Relaxed structures from a DFT study of the gas-phase protolysis Cu(hfac)(vtms) + HCl → Cu(vtms)Cl + Hhfac; Hhfac: hexafluoroacetylacetone (enol), hfac: hexafluoroacetylacetonate, vtms: vinyltrimethylsilane, SiC5H12

They can include metastable forms and fragments. Learned potentials proposed many of the starting structures.

A free molecule (5 C, 1 Cl, 1 Cu, 12 H and 1 Si atoms, singlet), relaxed in ωB97X-D3(BJ):
20
pbc="F F F"
Cu 0.618 0.915 2.167
C -0.114 2.287 0.789
H 0.803 2.5 0.226
H -0.558 3.138 1.318
C -0.766 1.085 0.663
H -1.751 1.004 1.146
Si -0.184 -0.361 -0.411
C 1.605 -0.077 -0.866
H 1.749 0.862 -1.424
H 2.249 -0.056 0.028
H 1.958 -0.9 -1.508
C -0.383 -1.924 0.588
H -1.427 -2.058 0.914
H -0.103 -2.803 -0.015
H 0.257 -1.908 1.485
C -1.267 -0.401 -1.935
H -0.985 -1.245 -2.585
H -2.328 -0.523 -1.667
H -1.168 0.527 -2.52
Cl 1.794 -0.063 3.605

A free molecule (5 C, 6 F, 2 H and 2 O atoms, singlet), relaxed in ωB97X-D3(BJ):
15
pbc="F F F"
O -1.382 0.412 -1.539
C -0.298 0.732 -1.065
C 0.298 0.114 0.102
H 1.265 0.441 0.479
C -0.387 -0.888 0.717
O -1.559 -1.355 0.34
H -1.832 -0.836 -0.463
C 0.147 -1.609 1.954
F -0.705 -1.468 2.978
F 1.338 -1.12 2.328
F 0.292 -2.918 1.704
C 0.511 1.868 -1.741
F 1.697 1.393 -2.164
F -0.136 2.386 -2.779
F 0.753 2.848 -0.85

The products' complex (10 C, 1 Cl, 1 Cu, 6 F, 14 H, 2 O and 1 Si atoms, singlet), relaxed in ωB97X-D3(BJ):
35
pbc="F F F"
Cu -0.712 0.944 0.032
C -1.323 1.039 -1.93
H -0.647 0.325 -2.417
H -1.238 2.079 -2.266
C -2.363 0.609 -1.136
H -3.096 1.367 -0.822
Si -2.759 -1.201 -0.77
C -3.874 -1.816 -2.142
H -4.159 -2.867 -1.97
H -4.8 -1.222 -2.2
H -3.371 -1.756 -3.12
C -3.628 -1.289 0.876
H -2.979 -0.906 1.678
H -3.898 -2.33 1.115
H -4.555 -0.695 0.866
C -1.163 -2.175 -0.752
H -0.516 -1.862 0.083
H -0.598 -2.067 -1.691
H -1.382 -3.247 -0.62
O 1.31 1.64 0.001
C 2.399 1.088 -0.119
C 3.428 1.055 0.88
H 4.427 0.724 0.603
C 3.213 1.468 2.168
O 2.109 1.802 2.77
C 4.397 1.579 3.142
F 4.483 2.829 3.618
F 5.564 1.279 2.55
F 4.229 0.744 4.174
C 2.659 0.367 -1.47
F 3.95 0.064 -1.661
F 2.249 1.126 -2.494
F 1.951 -0.779 -1.492
Cl -0.559 0.57 2.19
H 1.254 1.513 2.327
